Relaxed structures: Fm-3m PbSe(100) on I4/mmm SnF4(001)

4 cells of PbSe(100) on 5 of SnF4(001), with [01-1] along [120]; the film is strained by +4.6% and +4.6% in the plane and −1.3% along its normal. The learned potential PET-MAD placed the film on the substrate, for up to three pairs of terminations. DFT then relaxed up to 6 Å on each side of the interface, with the rest of the substrate held and the rest of the film rigid, and the same atoms of each slab alone.

The interface (100 F, 32 Pb, 32 Se and 25 Sn atoms), relaxed in r2SCAN+rVV10:
189
Lattice="4.0647 8.1294 0 -8.1294 4.0647 0 0 0 57.6" pbc="T T F"
F -4.076 4.065 7.281
F -0.011 4.065 7.281
F -4.076 8.13 7.281
F -0.011 8.13 7.281
F 4.053 8.13 7.281
F -0.002 2.03 9.143
F -6.101 4.061 9.144
F -2.037 4.061 9.144
F 2.028 4.061 9.144
F -4.066 6.095 9.143
F -0.002 6.095 9.143
F -2.037 8.126 9.144
F 2.028 8.126 9.144
F -4.066 10.159 9.143
F -0.002 10.159 9.143
Sn -4.068 4.061 9.158
Sn -0.004 4.061 9.158
Sn -4.068 8.126 9.158
Sn -0.004 8.126 9.158
Sn 4.061 8.126 9.158
F -0.004 0.003 11.049
F -4.069 4.067 11.049
F -0.004 4.067 11.049
F -4.069 8.132 11.049
F -0.004 8.132 11.049
F -2.034 2.034 11.181
F -6.099 6.099 11.181
F -2.034 6.099 11.181
F 2.03 6.099 11.181
F -2.034 10.163 11.181
F -4.065 2.032 13.073
Sn -2.032 2.032 13.073
F 0 2.032 13.073
F -6.097 4.065 13.073
F -2.032 4.065 13.073
F 2.032 4.065 13.073
Sn -6.097 6.097 13.073
F -4.065 6.097 13.073
Sn -2.032 6.097 13.073
F 0 6.097 13.073
Sn 2.032 6.097 13.073
F -2.032 8.129 13.073
F 2.032 8.129 13.073
F -4.065 10.162 13.073
Sn -2.032 10.162 13.073
F 0 0 14.976
F -2.032 2.032 14.973
F -4.065 4.065 14.976
F 0 4.065 14.976
F -6.097 6.097 14.973
F -2.032 6.097 14.973
F 2.032 6.097 14.973
F -4.065 8.129 14.976
F 0 8.129 14.976
F -2.032 10.162 14.973
Sn 0 0 16.876
F -4.065 2.032 16.876
F 0 2.032 16.876
F -6.097 4.065 16.876
Sn -4.065 4.065 16.876
F -2.032 4.065 16.876
Sn 0 4.065 16.876
F 2.032 4.065 16.876
F -4.065 6.097 16.876
F 0 6.097 16.876
Sn -4.065 8.129 16.876
F -2.032 8.129 16.876
Sn 0 8.129 16.876
F 2.032 8.129 16.876
F -4.065 10.162 16.876
F 0 0 18.776
F -2.032 2.032 18.779
F -4.065 4.065 18.776
F 0 4.065 18.776
F -6.097 6.097 18.779
F -2.032 6.097 18.779
F 2.032 6.097 18.779
F -4.065 8.129 18.776
F 0 8.129 18.776
F -2.032 10.162 18.779
F -4.065 2.032 20.679
Sn -2.032 2.032 20.679
F 0 2.032 20.679
F -6.097 4.065 20.679
F -2.032 4.065 20.679
F 2.032 4.065 20.679
Sn -6.097 6.097 20.679
F -4.065 6.097 20.679
Sn -2.032 6.097 20.679
F 0 6.097 20.679
Sn 2.032 6.097 20.679
F -2.032 8.129 20.679
F 2.032 8.129 20.679
F -4.065 10.162 20.679
Sn -2.032 10.162 20.679
F 0.012 0.036 22.59
F -2.038 2.032 22.582
F -4.073 4.088 22.575
F 0.033 4.074 22.6
F -6.101 6.106 22.581
F -2.027 6.101 22.583
F 2.038 6.112 22.58
F -4.067 8.122 22.595
F 0 8.134 22.6
F -2.025 10.163 22.58
Sn -8.114 4.082 24.479
Sn -4.048 4.094 24.462
F -2.018 4.073 24.491
Sn 0.004 4.08 24.488
Sn -4.064 8.153 24.484
Sn 0.011 8.152 24.486
F -4.053 10.178 24.485
F 0.014 2.042 24.594
F -4.067 2.057 24.573
F -6.076 4.091 24.568
F 2.028 4.069 24.584
F -4.07 6.133 24.576
F 0.015 6.116 24.594
F -2.029 8.137 24.589
F 2.045 8.163 24.581
F -0.081 4.039 26.385
F -3.952 4.151 26.353
F -4.109 8.227 26.382
F 0.022 8.175 26.395
F -4.017 12.1 26.369
Pb -1.877 4.055 28.996
Se 1.522 5.178 29.043
Pb -6.03 6.423 28.993
Pb -3.825 10.105 28.983
Se -0.659 1.442 29.062
Se -4.625 3.06 29.096
Se -2.626 7.462 29.063
Pb 0.139 8.379 29.088
Pb -0.748 1.106 31.906
Pb -4.89 3.279 31.914
Se -1.669 4.371 31.907
Pb 1.239 5.319 31.904
Se -5.68 6.22 31.875
Pb -2.772 7.183 31.901
Se -3.71 10.466 31.899
Se 0.432 8.241 32.004
Se -0.66 1.215 35.058
Se -4.725 3.248 35.058
Pb -1.677 4.264 35.058
Se 1.372 5.28 35.058
Pb -5.741 6.296 35.058
Se -2.693 7.312 35.058
Pb 0.356 8.329 35.058
Pb -3.709 10.361 35.058
Pb -0.66 1.215 38.091
Pb -4.725 3.248 38.091
Se -1.677 4.264 38.091
Pb 1.372 5.28 38.091
Se -5.741 6.296 38.091
Pb -2.693 7.312 38.091
Se 0.356 8.329 38.091
Se -3.709 10.361 38.091
Se -0.66 1.215 41.124
Se -4.725 3.248 41.124
Pb -1.677 4.264 41.124
Se 1.372 5.28 41.124
Pb -5.741 6.296 41.124
Se -2.693 7.312 41.124
Pb 0.356 8.329 41.124
Pb -3.709 10.361 41.124
Pb -0.66 1.215 44.157
Pb -4.725 3.248 44.157
Se -1.677 4.264 44.157
Pb 1.372 5.28 44.157
Se -5.741 6.296 44.157
Pb -2.693 7.312 44.157
Se 0.356 8.329 44.157
Se -3.709 10.361 44.157
Se -0.641 1.069 47.402
Se -4.705 3.101 47.402
Pb -1.673 4.27 47.391
Se 1.392 5.134 47.402
Pb -5.738 6.302 47.391
Se -2.673 7.166 47.402
Pb 0.359 8.335 47.391
Pb -3.706 10.367 47.391
Pb -0.726 1.344 50.233
Pb -4.79 3.377 50.233
Se -1.63 4.073 50.248
Pb 1.307 5.409 50.233
Se -5.695 6.106 50.248
Pb -2.758 7.441 50.233
Se 0.402 8.138 50.248
Se -3.663 10.17 50.248

The strained slab of Fm-3m PbSe(100) alone (32 Pb and 32 Se atoms), relaxed in r2SCAN+rVV10:
64
Lattice="4.0647 8.1294 0 -8.1294 4.0647 0 0 0 34.56" pbc="T T F"
Se -0.468 1.142 6.677
Se -4.869 3.062 6.678
Pb -1.59 4.47 6.711
Se 1.227 5.092 6.675
Pb -5.969 6.397 6.708
Se -2.5 7.238 6.677
Pb 0.128 8.43 6.709
Pb -3.622 10.568 6.709
Pb -0.778 1.266 9.554
Pb -4.694 3.345 9.556
Se -1.759 4.156 9.557
Pb 1.403 5.382 9.55
Se -5.65 6.243 9.555
Pb -2.812 7.361 9.553
Se 0.449 8.282 9.555
Se -3.788 10.257 9.555
Se -0.688 1.253 12.731
Se -4.753 3.285 12.731
Pb -1.704 4.301 12.731
Se 1.345 5.318 12.731
Pb -5.769 6.334 12.731
Se -2.72 7.35 12.731
Pb 0.328 8.366 12.731
Pb -3.736 10.399 12.731
Pb -0.688 1.253 15.764
Pb -4.753 3.285 15.764
Se -1.704 4.301 15.764
Pb 1.345 5.318 15.764
Se -5.769 6.334 15.764
Pb -2.72 7.35 15.764
Se 0.328 8.366 15.764
Se -3.736 10.399 15.764
Se -0.688 1.253 18.797
Se -4.753 3.285 18.797
Pb -1.704 4.301 18.797
Se 1.345 5.318 18.797
Pb -5.769 6.334 18.797
Se -2.72 7.35 18.797
Pb 0.328 8.366 18.797
Pb -3.736 10.399 18.797
Pb -0.688 1.253 21.83
Pb -4.753 3.285 21.83
Se -1.704 4.301 21.83
Pb 1.345 5.318 21.83
Se -5.769 6.334 21.83
Pb -2.72 7.35 21.83
Se 0.328 8.366 21.83
Se -3.736 10.399 21.83
Se -0.668 1.107 25.075
Se -4.733 3.139 25.075
Pb -1.701 4.307 25.064
Se 1.364 5.171 25.075
Pb -5.765 6.34 25.064
Se -2.7 7.204 25.075
Pb 0.332 8.372 25.064
Pb -3.733 10.405 25.064
Pb -0.753 1.382 27.906
Pb -4.818 3.414 27.906
Se -1.658 4.111 27.92
Pb 1.279 5.446 27.906
Se -5.722 6.143 27.92
Pb -2.785 7.479 27.906
Se 0.375 8.175 27.92
Se -3.69 10.208 27.92
